Relaxed structures: Fm-3m Al(100) on Fm-3m HfN(100)

5 cells of Al(100) on 4 of HfN(100), with [031] along [011]; the film is strained by +1.5% and +1.5% in the plane and −1.5% along its normal. The learned potential PET-MAD placed the film on the substrate, for up to three pairs of terminations. DFT then relaxed up to 6 Å on each side of the interface, with the rest of the substrate held and the rest of the film rigid, and the same atoms of each slab alone.

The strained slab of Fm-3m Al(100) alone (Al30), relaxed in r2SCAN+rVV10:
30
Lattice="6.3839 0 0 0 6.3839 0 0 0 23.04" pbc="T T F"
Al 5.432 0.338 6.591
Al 1.602 1.614 6.591
Al 4.155 2.891 6.591
Al 0.325 4.168 6.591
Al 2.878 5.445 6.591
Al 3.517 0.977 8.587
Al 6.071 2.253 8.587
Al 2.24 3.53 8.587
Al 4.794 4.807 8.587
Al 0.964 6.084 8.587
Al 5.433 0.339 10.554
Al 1.602 1.616 10.554
Al 4.156 2.892 10.554
Al 0.325 4.169 10.554
Al 2.879 5.446 10.554
Al 3.518 0.978 12.517
Al 6.071 2.254 12.517
Al 2.241 3.531 12.517
Al 4.795 4.808 12.517
Al 0.964 6.085 12.517
Al 5.431 0.338 14.506
Al 1.601 1.615 14.506
Al 4.154 2.892 14.506
Al 0.324 4.168 14.506
Al 2.878 5.445 14.506
Al 3.516 0.975 16.512
Al 6.07 2.252 16.512
Al 2.239 3.529 16.512
Al 4.793 4.806 16.512
Al 0.962 6.082 16.512
